Relaxed point defects in CuPrO2 (R-3m)

Each is one defect in a periodic cell, named by the atoms that it adds and removes. Nearby atoms may have rearranged, and its site needn't be the most stable one. Unless it was free, the lattice is the bulk crystal's, which may come from another functional.

One O vacancy (Cu12O23Pr12, charge +2), loosely relaxed in r2SCAN:
47
Lattice="-7.5905 2.1912 -5.6721 -1.8976 -7.6692 -5.6721 -9.4882 1.0956 5.6721" pbc="T T T"
Pr -9.466 -3.101 -8.32
O -11.303 -4.432 -7.571
O -7.655 -4.434 -7.555
O -15.17 -4.411 -7.541
O -9.518 -1.054 -7.341
Cu -11.322 -4.407 -5.759
Cu -15.202 -4.432 -5.73
Cu -7.622 -4.404 -5.739
Cu -13.277 -1.15 -5.71
Cu -5.665 -1.141 -5.641
Cu -9.535 -1.091 -5.541
O -11.357 -4.392 -3.961
O -15.248 -4.449 -3.918
O -7.541 -4.364 -3.939
O -3.718 -4.404 -3.901
O -13.304 -1.15 -3.904
O -5.672 -1.08 -3.832
O -11.335 2.058 -3.834
O -9.519 -1.085 -3.748
Pr -13.262 -5.513 -3.023
Pr -9.433 -5.505 -2.955
Pr -5.683 -5.539 -2.901
Pr -11.436 -2.266 -2.863
Pr -15.212 -2.218 -2.922
Pr -3.796 -2.227 -2.857
Pr -13.338 1.047 -2.884
Pr -7.577 -2.216 -2.835
Pr -5.529 0.991 -2.629
Pr -9.664 0.962 -2.548
O -13.332 -3.371 -1.824
O -5.678 -3.351 -1.842
O -9.508 -3.347 -1.767
O -15.175 -0.077 -1.774
O -7.578 0.043 -1.831
O -3.698 -0.045 -1.767
O -11.509 -0.101 -1.733
Cu -11.356 -5.003 -0.535
Cu -13.138 -3.396 -0.028
Cu -9.651 -3.341 0.037
Cu -3.737 -0.112 0.04
Cu -7.603 0.004 -0.016
Cu -11.425 -0.116 0.062
O -9.537 -3.207 1.835
O -7.657 -0.061 1.789
O -11.332 -0.097 1.851
Pr -9.468 -1.019 3.055
O -9.472 1.236 3.939

One O vacancy (Cu12O23Pr12, charge +1, atomic moments summing to 0.6 μB), loosely relaxed in r2SCAN:
47
Lattice="-7.5905 2.1912 -5.6721 -1.8976 -7.6692 -5.6721 -9.4882 1.0956 5.6721" pbc="T T T"
Pr -9.468 -3.16 -8.456
O -11.315 -4.427 -7.563
O -15.171 -4.4 -7.513
O -7.662 -4.439 -7.539
O -9.501 -1.08 -7.425
Cu -15.185 -4.391 -5.703
Cu -11.323 -4.402 -5.749
Cu -7.642 -4.404 -5.723
Cu -13.286 -1.126 -5.68
Cu -9.533 -1.112 -5.622
Cu -5.674 -1.125 -5.649
O -15.185 -4.411 -3.895
O -11.363 -4.388 -3.944
O -7.565 -4.362 -3.918
O -3.781 -4.364 -3.868
O -13.301 -1.133 -3.876
O -9.518 -1.094 -3.824
O -5.685 -1.105 -3.843
Pr -13.239 -5.5 -2.916
Pr -9.463 -5.485 -2.87
Pr -5.687 -5.503 -2.886
Pr -15.199 -2.213 -2.856
Pr -13.325 1.073 -2.876
Pr -11.414 -2.252 -2.845
Pr -7.608 -2.209 -2.827
Pr -3.801 -2.222 -2.837
Pr -5.566 1.031 -2.756
Pr -9.63 1.002 -2.68
O -7.581 0.073 -1.862
O -13.289 -3.349 -1.804
O -9.509 -3.32 -1.783
O -5.707 -3.32 -1.812
O -15.17 -0.032 -1.779
O -11.446 -0.048 -1.766
O -3.766 -0.001 -1.792
Cu -11.357 -5.495 -0.147
Cu -13.059 -3.496 0.003
Cu -9.703 -3.472 0.032
Cu -11.409 -0.053 0.035
Cu -3.775 -0.031 0.014
Cu -7.574 0.056 -0.043
O -9.475 -3.227 1.833
O -11.372 -0.056 1.83
O -3.782 -0.069 1.813
O -7.615 -0.025 1.765
Pr -9.474 -1.052 2.942
O -9.468 1.16 3.921

One Pr vacancy (Cu12O24Pr11, charge -3), loosely relaxed in r2SCAN:
47
Lattice="-7.5905 2.1912 -5.6721 -1.8976 -7.6692 -5.6721 -9.4882 1.0956 5.6721" pbc="T T T"
O -9.465 -5.467 -9.507
Pr -9.48 -3.282 -8.508
O -11.353 -4.418 -7.557
O -7.615 -4.404 -7.512
O -9.505 -1.105 -7.503
O -14.856 -4.57 -7.339
Cu -11.55 -4.309 -5.774
Cu -7.416 -4.285 -5.739
Cu -9.474 -1.069 -5.709
Cu -15.015 -4.464 -5.581
Cu -3.8 -4.377 -5.643
Cu -13.251 -1.071 -5.621
Cu -5.701 -1.124 -5.638
Cu -7.764 2.089 -5.609
O -11.71 -4.206 -4.016
O -7.246 -4.188 -3.987
O -9.471 -1.104 -3.918
O -15.21 -4.354 -3.799
O -3.77 -4.378 -3.847
O -17.059 -1.146 -3.798
O -13.287 -1.098 -3.821
O -5.673 -1.09 -3.844
Pr -13.218 -5.481 -2.862
Pr -9.515 1.076 -2.87
Pr -5.761 -5.478 -2.818
Pr -11.346 -2.265 -2.846
Pr -7.618 -2.258 -2.814
Pr -15.16 -2.184 -2.806
Pr -3.793 -2.196 -2.84
Pr -5.688 1.088 -2.842
Pr -13.319 1.158 -2.835
O -11.381 -0.01 -1.857
O -7.606 0.04 -1.883
O -13.282 -3.298 -1.761
O -15.191 0.001 -1.757
O -3.814 -0.015 -1.831
O -5.657 -3.27 -1.747
O -9.485 -2.919 -1.666
Cu -7.608 -0.187 -0.101
Cu -11.412 -0.039 -0.057
Cu -3.787 -0.014 -0.036
Cu -9.472 -3.113 0.093
O -7.592 -0.381 1.656
O -11.413 -0.025 1.742
O -3.793 0.003 1.755
Pr -9.455 -1.046 2.807
O -9.828 0.893 3.982

One Pr vacancy (Cu12O24Pr11, charge -2, atomic moments summing to 1 μB), loosely relaxed in r2SCAN:
47
Lattice="-7.5905 2.1912 -5.6721 -1.8976 -7.6692 -5.6721 -9.4882 1.0956 5.6721" pbc="T T T"
O -9.476 -5.474 -9.5
Pr -9.486 -3.283 -8.506
O -11.361 -4.414 -7.538
O -7.602 -4.396 -7.518
O -9.504 -1.113 -7.498
O -14.846 -4.564 -7.333
Cu -11.569 -4.32 -5.764
Cu -7.434 -4.288 -5.745
Cu -9.467 -1.076 -5.705
Cu -14.996 -4.455 -5.586
Cu -3.802 -4.385 -5.648
Cu -13.261 -1.078 -5.641
Cu -5.707 -1.116 -5.643
Cu -7.745 2.096 -5.603
O -11.722 -4.212 -4.017
O -7.261 -4.196 -3.998
O -3.768 -4.379 -3.855
O -9.479 -1.102 -3.916
O -15.201 -4.361 -3.812
O -17.064 -1.135 -3.809
O -13.287 -1.099 -3.841
O -5.671 -1.087 -3.849
Pr -5.752 -5.478 -2.851
Pr -9.524 1.069 -2.87
Pr -13.224 -5.496 -2.829
Pr -7.615 -2.252 -2.846
Pr -15.149 -2.177 -2.806
Pr -11.356 -2.245 -2.846
Pr -3.787 -2.193 -2.839
Pr -13.308 1.141 -2.838
Pr -5.686 1.085 -2.842
O -7.602 0.032 -1.87
O -13.282 -3.294 -1.766
O -5.668 -3.277 -1.767
O -15.186 0.002 -1.761
O -11.382 -0.01 -1.842
O -3.82 -0.012 -1.823
O -9.478 -2.917 -1.659
Cu -7.618 -0.194 -0.097
Cu -11.405 -0.036 -0.043
Cu -3.785 -0.004 -0.03
Cu -9.462 -3.101 0.09
O -7.6 -0.383 1.651
O -11.403 -0.02 1.755
O -3.792 -0.004 1.76
Pr -9.466 -1.042 2.837
O -9.811 0.902 3.995

One Cu vacancy (Cu11O24Pr12, charge -1), loosely relaxed in r2SCAN:
47
Lattice="-7.5905 2.1912 -5.6721 -1.8976 -7.6692 -5.6721 -9.4882 1.0956 5.6721" pbc="T T T"
O -9.486 -5.471 -9.435
Pr -9.475 -3.322 -8.57
O -15.189 -4.377 -7.481
O -7.557 -4.363 -7.485
O -11.414 -4.35 -7.473
O -9.493 -1.102 -7.459
Cu -15.141 -4.38 -5.681
Cu -7.572 -4.366 -5.687
Cu -11.404 -4.328 -5.674
Cu -3.837 -4.321 -5.674
Cu -9.499 -1.132 -5.662
O -15.167 -4.383 -3.884
O -7.604 -4.389 -3.888
O -3.809 -4.371 -3.874
O -11.391 -4.341 -3.875
O -13.261 -1.08 -3.871
O -9.487 -1.093 -3.862
O -5.68 -1.118 -3.871
Pr -5.713 -5.482 -2.861
Pr -15.185 -2.19 -2.875
Pr -7.597 -2.205 -2.858
Pr -9.427 1.129 -2.868
Pr -5.727 1.122 -2.904
Pr -13.246 -5.504 -2.772
Pr -9.548 -5.514 -2.808
Pr -11.38 -2.179 -2.817
Pr -3.787 -2.192 -2.8
Pr -13.265 1.099 -2.814
O -13.294 -3.265 -1.802
O -9.489 -3.291 -1.814
O -5.713 -3.302 -1.804
O -15.166 -0.012 -1.799
O -11.371 0.006 -1.787
O -7.583 -0.042 -1.804
O -3.806 0 -1.791
Cu -9.473 -3.252 -0.014
Cu -5.692 -3.286 -0.002
Cu -15.138 -0.062 0.001
Cu -7.569 -0.054 -0.005
Cu -11.401 -0.016 0.012
Cu -3.832 -0.003 0.006
O -9.48 -3.28 1.782
O -11.417 -0.019 1.81
O -7.56 -0.033 1.795
O -3.786 -0.007 1.806
Pr -9.497 -1.059 2.893
O -9.49 1.088 3.757

One interstitial O atom (Cu12O25Pr12, charge -2), loosely relaxed in r2SCAN:
49
Lattice="-7.5905 2.1912 -5.6721 -1.8976 -7.6692 -5.6721 -9.4882 1.0956 5.6721" pbc="T T T"
O -9.45 -5.462 -9.383
Pr -9.463 -3.297 -8.23
O -15.092 -4.412 -7.428
O -11.468 -4.391 -7.422
O -7.445 -4.312 -7.383
Cu -9.551 -1.006 -5.7
Cu -15.112 -4.431 -5.622
Cu -11.431 -4.445 -5.616
Cu -7.534 -4.367 -5.571
Cu -7.663 2.149 -5.517
O -5.741 -3.326 -4.538
O -3.495 -4.608 -3.902
O -13.242 -1.076 -3.88
O -9.477 -1.075 -3.903
O -5.731 -0.742 -3.898
O -7.905 -4.574 -3.784
O -11.358 -4.475 -3.803
O -15.199 -4.409 -3.815
Pr -3.941 -2.284 -3.233
Pr -5.689 -5.352 -3.125
Pr -7.463 -2.265 -3.119
Pr -11.345 -2.224 -2.873
Pr -13.277 1.138 -2.863
Pr -13.317 -5.526 -2.806
Pr -15.149 -2.18 -2.849
Pr -9.479 1.097 -2.786
Pr -5.688 1.104 -2.565
Pr -9.527 -5.517 -2.512
O -13.259 -3.293 -1.842
O -5.651 -3.277 -1.806
O -9.466 -3.21 -1.763
O -2.013 -3.201 -1.826
O -3.772 -0.152 -1.837
O -15.164 0.011 -1.84
O -11.398 -0.022 -1.841
O -7.639 -0.074 -1.749
Cu -13.163 -3.386 -0.034
Cu -5.634 -3.261 -0.013
Cu -9.497 -3.218 0.043
Cu -3.758 -0.118 -0.04
Cu -11.341 0.003 -0.048
Cu -15.207 0.125 -0.03
Cu -7.661 -0.02 0.056
O -11.354 0.002 1.743
O -3.766 -0.023 1.758
O -9.512 -3.305 1.851
O -7.647 0.045 1.871
Pr -9.539 -1.122 2.872
O -9.626 1.007 4.018

One interstitial O atom (Cu12O25Pr12, charge -1, atomic moments summing to 0.9 μB), loosely relaxed in r2SCAN:
49
Lattice="-7.5905 2.1912 -5.6721 -1.8976 -7.6692 -5.6721 -9.4882 1.0956 5.6721" pbc="T T T"
O -9.462 -5.472 -9.406
Pr -9.475 -3.289 -8.329
O -15.093 -4.401 -7.438
O -11.454 -4.371 -7.425
O -7.505 -4.341 -7.357
Cu -9.536 -1.022 -5.686
Cu -15.114 -4.41 -5.631
Cu -11.417 -4.425 -5.617
Cu -7.359 -4.25 -5.545
Cu -7.65 2.147 -5.539
O -5.897 -3.399 -4.715
O -3.574 -4.52 -3.878
O -13.259 -1.09 -3.891
O -9.479 -1.072 -3.889
O -5.69 -0.847 -3.871
O -7.899 -4.572 -3.823
O -11.351 -4.463 -3.806
O -15.199 -4.398 -3.822
Pr -5.695 -5.399 -3.056
Pr -7.509 -2.245 -3.051
Pr -3.875 -2.247 -3.118
Pr -11.354 -2.219 -2.86
Pr -13.28 1.124 -2.853
Pr -13.306 -5.509 -2.81
Pr -15.148 -2.177 -2.846
Pr -9.482 1.091 -2.76
Pr -5.684 1.092 -2.655
Pr -9.534 -5.52 -2.532
O -13.268 -3.289 -1.832
O -5.669 -3.286 -1.832
O -9.455 -3.218 -1.775
O -1.987 -3.215 -1.813
O -7.615 -0.078 -1.756
O -3.768 -0.127 -1.815
O -15.167 0.004 -1.827
O -11.404 -0.025 -1.822
Cu -13.213 -3.32 -0.018
Cu -5.658 -3.278 -0.027
Cu -9.482 -3.228 0.031
Cu -3.751 -0.104 -0.016
Cu -11.371 -0.015 -0.024
Cu -15.173 0.061 -0.011
Cu -7.651 -0.033 0.051
O -9.504 -3.311 1.84
O -11.36 0 1.77
O -3.761 -0.026 1.781
O -7.637 0.044 1.863
Pr -9.519 -1.122 2.862
O -9.606 1.014 3.998

One interstitial Pr atom (Cu12O24Pr13, charge +3), loosely relaxed in r2SCAN:
49
Lattice="-7.5905 2.1912 -5.6721 -1.8976 -7.6692 -5.6721 -9.4882 1.0956 5.6721" pbc="T T T"
O -9.519 -5.49 -9.562
Pr -9.487 -3.278 -8.534
O -15.177 -4.401 -7.511
O -11.381 -4.359 -7.498
O -7.607 -4.397 -7.522
O -9.389 -1.134 -7.406
Cu -11.481 -4.591 -5.71
Cu -15.13 -4.407 -5.708
Cu -7.563 -4.364 -5.706
Cu -3.921 -5.057 -5.605
Cu -13.358 -1.129 -5.611
Cu -9.21 -1.072 -5.62
Cu -6.219 -0.947 -5.604
O -15.158 -4.405 -3.903
O -11.421 -4.43 -3.908
O -7.599 -4.382 -3.899
O -3.779 -4.127 -3.95
O -5.457 -1.234 -3.919
O -13.288 -1.094 -3.83
O -9.451 -1.069 -3.841
Pr -15.232 -2.222 -2.965
Pr -11.344 -2.228 -3.01
Pr -13.289 1.147 -2.981
Pr -13.3 -5.5 -2.879
Pr -5.683 1.092 -2.873
Pr -9.491 -5.485 -2.821
Pr -5.722 -5.46 -2.832
Pr -7.585 -2.222 -2.82
Pr -9.455 1.113 -2.833
Pr -3.791 -2.186 -2.267
O -9.511 -3.277 -1.836
O -7.565 0.006 -1.827
O -5.752 -3.324 -1.724
O -15.04 -0.087 -1.651
O -3.783 0.109 -1.725
O -13.277 -3.112 -1.617
O -11.587 -0.138 -1.577
Cu -9.498 -3.243 -0.032
Pr -13.189 -1.118 0.015
Cu -7.799 0.048 -0.036
Cu -0.123 -0.006 -0.025
Cu -10.709 0.398 0.042
Cu -3.622 0.238 0.062
O -11.546 -0.107 1.714
O -9.496 -3.26 1.773
O -7.639 -0.012 1.767
O -3.755 0.005 1.836
Pr -9.502 -1.105 2.806
O -9.549 1.067 3.841

One interstitial Pr atom (Cu12O24Pr13, charge +2, atomic moments summing to 0.7 μB), loosely relaxed in r2SCAN:
49
Lattice="-7.5905 2.1912 -5.6721 -1.8976 -7.6692 -5.6721 -9.4882 1.0956 5.6721" pbc="T T T"
O -9.526 -5.489 -9.548
Pr -9.492 -3.282 -8.523
O -15.163 -4.389 -7.515
O -7.607 -4.399 -7.502
O -11.376 -4.3 -7.49
O -9.379 -1.115 -7.408
Cu -11.455 -4.764 -5.697
Cu -15.128 -4.383 -5.716
Cu -7.584 -4.369 -5.689
Cu -3.863 -5.105 -5.637
Cu -13.388 -1.141 -5.639
Cu -9.261 -1.056 -5.613
Cu -6.127 -0.967 -5.613
O -3.759 -4.172 -3.962
O -15.169 -4.383 -3.91
O -11.388 -4.385 -3.882
O -7.617 -4.381 -3.886
O -5.483 -1.218 -3.897
O -13.32 -1.101 -3.86
O -9.46 -1.038 -3.827
Pr -13.282 -5.54 -3.013
Pr -11.358 -2.211 -3.019
Pr -13.291 1.13 -2.961
Pr -5.705 -5.463 -2.857
Pr -15.233 -2.218 -2.926
Pr -5.691 1.098 -2.865
Pr -9.511 -5.484 -2.809
Pr -7.596 -2.204 -2.824
Pr -9.458 1.117 -2.718
Pr -3.788 -2.181 -2.264
O -9.514 -3.26 -1.831
O -5.76 -3.33 -1.753
O -7.514 -0.009 -1.815
O -15.116 -0.052 -1.699
O -3.749 0.119 -1.733
O -13.27 -3.108 -1.63
O -11.66 -0.191 -1.536
Cu -9.502 -3.24 -0.031
Pr -13.099 -1.144 0.031
Cu -0.173 0.03 -0.017
Cu -7.927 0.131 -0.016
Cu -10.532 0.494 0.047
Cu -3.592 0.225 0.064
O -11.644 -0.185 1.682
O -9.494 -3.276 1.772
O -7.588 -0.002 1.801
O -3.744 -0.015 1.843
Pr -9.5 -1.089 2.73
O -9.594 1.057 3.841

One interstitial Cu atom (Cu13O24Pr12, charge +1), loosely relaxed in r2SCAN:
49
Lattice="-7.5905 2.1912 -5.6721 -1.8976 -7.6692 -5.6721 -9.4882 1.0956 5.6721" pbc="T T T"
O -9.495 -5.473 -9.65
Pr -9.494 -3.287 -8.614
O -15.25 -4.373 -7.471
O -11.316 -4.406 -7.513
O -7.694 -4.446 -7.527
O -9.419 -1.159 -7.465
Cu -11.324 -4.385 -5.712
Cu -7.614 -4.417 -5.727
Cu -15.24 -4.34 -5.67
Cu -9.424 -1.175 -5.656
Cu -5.706 -1.092 -5.682
Cu -13.302 -1.115 -5.581
Cu -5.708 -3.297 -4.696
O -11.37 -4.359 -3.917
O -15.191 -4.324 -3.872
O -7.43 -4.295 -3.92
O -3.93 -4.278 -3.872
O -5.669 -1.277 -3.874
O -9.442 -1.145 -3.851
O -13.318 -1.117 -3.787
Pr -5.706 1.092 -2.954
Pr -13.283 -5.469 -2.932
Pr -9.49 -5.472 -2.914
Pr -9.488 1.091 -2.929
Pr -11.38 -2.189 -2.838
Pr -13.275 1.095 -2.837
Pr -15.183 -2.196 -2.714
Pr -5.69 -5.529 -2.63
Pr -7.636 -2.164 -2.626
Pr -3.732 -2.165 -2.574
O -13.237 -3.341 -1.798
O -9.511 -3.345 -1.79
O -11.357 0.015 -1.811
O -15.212 0.071 -1.801
O -7.574 0.074 -1.842
O -3.819 0.09 -1.799
O -5.7 -3.29 -1.704
Cu -11.378 -6.555 -0.107
Cu -9.468 -3.359 0.011
Cu -13.273 -3.285 -0.007
Cu -11.401 -0.015 -0.003
Cu -7.559 0.06 -0.041
Cu -3.822 0.082 0.011
O -9.435 -3.328 1.808
O -11.459 -0.038 1.807
O -7.562 0.002 1.756
O -3.808 0.058 1.817
Pr -9.492 -1.097 2.737
O -9.466 1.112 3.761

O in place of one Pr atom (Cu12O25Pr11, charge -3), loosely relaxed in r2SCAN:
48
Lattice="-7.5905 2.1912 -5.6721 -1.8976 -7.6692 -5.6721 -9.4882 1.0956 5.6721" pbc="T T T"
O -9.469 -5.386 -9.46
Pr -9.482 -3.224 -8.456
O -11.361 -4.366 -7.539
O -7.577 -4.336 -7.527
O -9.522 -1.046 -7.455
O -14.695 -4.52 -7.282
Cu -11.573 -4.23 -5.757
Cu -7.384 -4.224 -5.758
Cu -9.527 -1.015 -5.669
Cu -3.808 -4.286 -5.626
Cu -5.674 -1.102 -5.608
Cu -14.929 -4.42 -5.549
Cu -7.844 2.138 -5.541
O -11.716 -4.117 -3.996
O -7.236 -4.149 -4.007
O -9.517 -1.05 -3.887
O -15.212 -4.303 -3.788
O -3.746 -4.299 -3.83
O -13.23 -1.029 -3.815
O -5.654 -1.043 -3.821
Pr -13.227 -5.414 -2.863
Pr -7.634 -2.215 -2.882
Pr -15.152 -2.101 -2.887
Pr -9.528 1.147 -2.877
Pr -5.683 1.155 -2.852
Pr -5.732 -5.419 -2.845
Pr -11.35 -2.212 -2.77
Pr -3.791 -2.128 -2.798
Pr -13.288 1.2 -2.722
O -7.61 0.107 -1.942
O -5.682 -3.217 -1.75
O -11.362 0.065 -1.8
O -3.832 0.055 -1.816
O -13.323 -3.225 -1.746
O -15.176 -0.007 -1.72
O -9.44 -2.862 -1.649
Cu -7.616 -0.379 -0.247
Cu -11.378 0.025 -0.004
Cu -3.804 0.019 -0.022
Cu -5.665 -3.201 0.053
Cu -9.467 -3.026 0.112
O -7.592 -0.901 1.452
O -11.385 0.014 1.789
O -3.826 0.033 1.766
O -9.513 -3.252 1.894
O -7.597 0.369 2.32
Pr -9.485 -0.993 2.954
O -9.986 0.951 4.075

O in place of one Pr atom (Cu12O25Pr11, charge -5), loosely relaxed in r2SCAN:
48
Lattice="-7.5905 2.1912 -5.6721 -1.8976 -7.6692 -5.6721 -9.4882 1.0956 5.6721" pbc="T T T"
O -9.39 -5.435 -9.559
Pr -9.437 -3.222 -8.553
O -11.284 -4.385 -7.59
O -7.639 -4.395 -7.46
O -9.377 -1.135 -7.438
O -14.91 -4.433 -7.31
Cu -11.492 -4.196 -5.804
Cu -7.404 -4.256 -5.692
Cu -7.795 2.089 -5.652
Cu -15.079 -4.333 -5.559
Cu -9.379 -1.107 -5.643
Cu -3.794 -4.396 -5.547
Cu -13.317 -1.13 -5.45
Cu -5.691 -1.118 -5.517
O -11.755 -3.868 -4.076
O -7.195 -4.125 -3.949
O -15.182 -4.288 -3.774
O -16.961 -1.142 -3.781
O -9.442 -1.111 -3.848
O -3.784 -4.295 -3.74
O -5.615 -1.125 -3.708
O -13.279 -1.087 -3.647
Pr -13.065 -5.578 -3.222
Pr -9.456 1.109 -2.851
Pr -5.732 -5.462 -2.791
Pr -5.624 1.1 -2.82
Pr -7.592 -2.215 -2.731
Pr -15.114 -2.166 -2.627
Pr -11.348 -2.225 -2.627
Pr -13.286 1.138 -2.577
Pr -3.783 -2.193 -2.444
O -7.571 0.108 -1.864
O -11.26 0.055 -1.828
O -3.749 0.104 -1.756
O -13.259 -3.37 -1.669
O -5.765 -3.343 -1.583
O -9.422 -3.05 -1.646
O -15.231 0.035 -1.641
Cu -7.562 -0.119 -0.06
Cu -11.396 -0.02 0.002
Cu -3.744 0.08 0.038
Cu -9.391 -3.219 0.108
O -9.705 0.912 0.921
O -7.31 -0.555 1.659
O -11.825 -0.244 1.785
O -3.792 0.023 1.831
Pr -9.458 -0.87 2.48
O -9.909 0.869 3.942

O in place of one Pr atom (Cu12O25Pr11, charge -2, atomic moments summing to 1 μB), loosely relaxed in r2SCAN:
48
Lattice="-7.5905 2.1912 -5.6721 -1.8976 -7.6692 -5.6721 -9.4882 1.0956 5.6721" pbc="T T T"
O -9.474 -5.375 -9.446
Pr -9.481 -3.214 -8.446
O -11.37 -4.352 -7.519
O -7.558 -4.326 -7.529
O -9.521 -1.047 -7.451
O -14.684 -4.512 -7.276
Cu -11.601 -4.242 -5.75
Cu -7.416 -4.233 -5.758
Cu -9.528 -1.024 -5.665
Cu -14.918 -4.412 -5.553
Cu -3.804 -4.299 -5.632
Cu -5.67 -1.1 -5.617
Cu -7.817 2.174 -5.527
O -7.267 -4.155 -4.014
O -11.73 -4.129 -4.002
O -9.521 -1.055 -3.882
O -15.2 -4.314 -3.801
O -3.74 -4.31 -3.837
O -13.231 -1.035 -3.83
O -5.652 -1.037 -3.831
Pr -5.735 -5.409 -2.881
Pr -7.613 -2.198 -2.89
Pr -15.144 -2.098 -2.892
Pr -9.535 1.136 -2.872
Pr -13.236 -5.423 -2.814
Pr -11.367 -2.188 -2.775
Pr -3.79 -2.128 -2.805
Pr -5.682 1.147 -2.843
Pr -13.286 1.189 -2.737
O -7.612 0.108 -1.936
O -13.323 -3.218 -1.751
O -5.682 -3.229 -1.761
O -11.363 0.06 -1.786
O -3.832 0.057 -1.808
O -9.443 -2.883 -1.659
O -15.176 -0.014 -1.728
Cu -7.617 -0.377 -0.242
Cu -5.664 -3.216 0.041
Cu -11.377 0.03 0.01
Cu -3.797 0.041 -0.015
Cu -9.469 -3.054 0.09
O -7.601 -0.908 1.453
O -11.377 0.028 1.803
O -3.819 0.035 1.771
O -9.518 -3.246 1.866
O -7.596 0.364 2.316
Pr -9.484 -0.99 2.966
O -9.961 0.962 4.096

O in place of one Pr atom (Cu12O25Pr11, charge -4, atomic moments summing to 0.9 μB), loosely relaxed in r2SCAN:
48
Lattice="-7.5905 2.1912 -5.6721 -1.8976 -7.6692 -5.6721 -9.4882 1.0956 5.6721" pbc="T T T"
O -9.419 -5.449 -9.544
Pr -9.45 -3.234 -8.55
O -11.297 -4.371 -7.58
O -7.643 -4.401 -7.464
O -9.39 -1.12 -7.449
O -14.857 -4.48 -7.273
Cu -11.483 -4.187 -5.798
Cu -7.42 -4.274 -5.693
Cu -9.389 -1.083 -5.652
Cu -3.788 -4.403 -5.563
Cu -7.796 2.086 -5.641
Cu -15.035 -4.368 -5.524
Cu -13.301 -1.125 -5.468
Cu -5.713 -1.104 -5.546
O -11.716 -3.972 -4.053
O -7.218 -4.139 -3.949
O -9.454 -1.086 -3.857
O -3.786 -4.286 -3.761
O -16.963 -1.153 -3.772
O -15.176 -4.291 -3.742
O -13.282 -1.088 -3.665
O -5.618 -1.126 -3.74
Pr -13.106 -5.549 -3.125
Pr -5.739 -5.466 -2.797
Pr -9.453 1.118 -2.827
Pr -5.639 1.092 -2.821
Pr -11.338 -2.244 -2.714
Pr -7.597 -2.216 -2.749
Pr -13.302 1.164 -2.653
Pr -15.118 -2.168 -2.616
Pr -3.803 -2.195 -2.482
O -7.569 0.095 -1.862
O -11.309 0.025 -1.779
O -3.753 0.09 -1.756
O -13.234 -3.377 -1.684
O -15.232 0.058 -1.668
O -5.753 -3.329 -1.6
O -9.443 -2.974 -1.628
Cu -7.563 -0.076 -0.056
Cu -11.266 0.04 0.045
Cu -3.738 0.064 0.04
Cu -9.406 -3.194 0.119
O -9.733 0.816 0.828
O -7.369 -0.451 1.678
O -11.776 -0.201 1.776
O -3.784 0.006 1.833
Pr -9.444 -0.931 2.566
O -9.888 0.87 3.948

O in place of one Cu atom (Cu11O25Pr12, charge -1), loosely relaxed in r2SCAN:
48
Lattice="-7.5905 2.1912 -5.6721 -1.8976 -7.6692 -5.6721 -9.4882 1.0956 5.6721" pbc="T T T"
O -9.688 -5.592 -9.596
Pr -9.456 -3.307 -8.678
O -15.175 -4.406 -7.499
O -7.628 -4.407 -7.501
O -11.403 -4.35 -7.506
O -9.508 -1.16 -7.494
Cu -15.088 -4.39 -5.698
Cu -7.61 -4.403 -5.699
Cu -11.411 -4.335 -5.701
Cu -9.541 -1.158 -5.692
O -18.015 -3.827 -4.562
O -15.092 -4.387 -3.897
O -11.398 -4.364 -3.897
O -7.624 -4.404 -3.898
O -3.825 -4.357 -3.894
O -13.304 -1.105 -3.898
O -9.524 -1.07 -3.888
O -5.684 -1.135 -3.891
Pr -5.71 1.129 -3.005
Pr -5.722 -5.492 -2.896
Pr -15.233 -2.208 -2.892
Pr -11.41 -2.206 -2.879
Pr -7.617 -2.206 -2.896
Pr -13.309 1.087 -2.871
Pr -13.258 -5.517 -2.772
Pr -3.811 -2.199 -2.779
Pr -9.555 -5.509 -2.75
Pr -9.535 1.073 -2.737
O -13.303 -3.26 -1.818
O -9.512 -3.259 -1.837
O -5.747 -3.318 -1.829
O -15.173 -0.019 -1.814
O -11.421 -0.018 -1.795
O -7.581 -0.027 -1.829
O -3.865 0.027 -1.82
Cu -5.732 -3.315 -0.028
Cu -13.327 -3.206 -0.021
Cu -9.458 -3.205 -0.035
Cu -15.144 -0.085 -0.018
Cu -11.462 -0.035 0.009
Cu -7.563 -0.039 -0.024
Cu -3.882 -0.009 -0.017
O -9.447 -3.208 1.764
O -11.459 -0.033 1.807
O -7.58 -0.013 1.78
O -3.794 -0.04 1.787
Pr -9.517 -1.06 2.888
O -9.51 1.081 3.744

O in place of one Cu atom (Cu11O25Pr12, charge -3), loosely relaxed in r2SCAN:
48
Lattice="-7.5905 2.1912 -5.6721 -1.8976 -7.6692 -5.6721 -9.4882 1.0956 5.6721" pbc="T T T"
O -9.535 -5.507 -9.604
Pr -9.446 -3.323 -8.799
O -7.584 -4.381 -7.592
O -11.347 -4.369 -7.522
O -9.444 -1.49 -7.419
Cu -7.488 -4.318 -5.787
Cu -15.061 -4.293 -5.7
Cu -11.405 -4.305 -5.712
Cu -3.832 -4.219 -5.604
Cu -9.469 -1.281 -5.624
Cu -5.57 -1.215 -5.606
Cu -13.28 -1.097 -5.569
O -7.43 -4.29 -3.98
O -15.051 -4.354 -3.901
O -11.428 -4.295 -3.906
O -3.803 -4.24 -3.811
O -5.564 -1.179 -3.813
O -13.223 -1.064 -3.776
O -9.47 -1.142 -3.819
Pr -9.474 -5.47 -3.108
Pr -5.701 1.142 -3.134
Pr -9.428 1.123 -2.982
Pr -15.172 -2.189 -2.859
Pr -5.641 -5.426 -2.832
Pr -7.514 -2.172 -2.83
Pr -11.35 -2.219 -2.75
Pr -13.276 1.138 -2.748
Pr -13.23 -5.642 -2.416
Pr -3.629 -2.098 -2.424
O -7.554 0.025 -1.852
O -7.591 -6.474 -1.834
O -9.402 -3.333 -1.834
O -11.345 0.016 -1.778
O -5.702 -3.295 -1.689
O -13.281 -3.249 -1.722
O -15.142 -0.017 -1.725
O -4.111 0.24 -1.747
O -1.937 -1.114 -1.12
Cu -9.367 -3.226 -0.027
Cu -7.524 -0.055 -0.043
Cu -11.392 -0.017 0.027
Cu -3.929 0.098 0.048
O -9.397 -3.199 1.772
O -7.523 -0.083 1.763
O -11.395 -0.015 1.825
O -3.814 0.03 1.855
Pr -9.608 -0.974 3.257
O -9.193 1.26 3.735
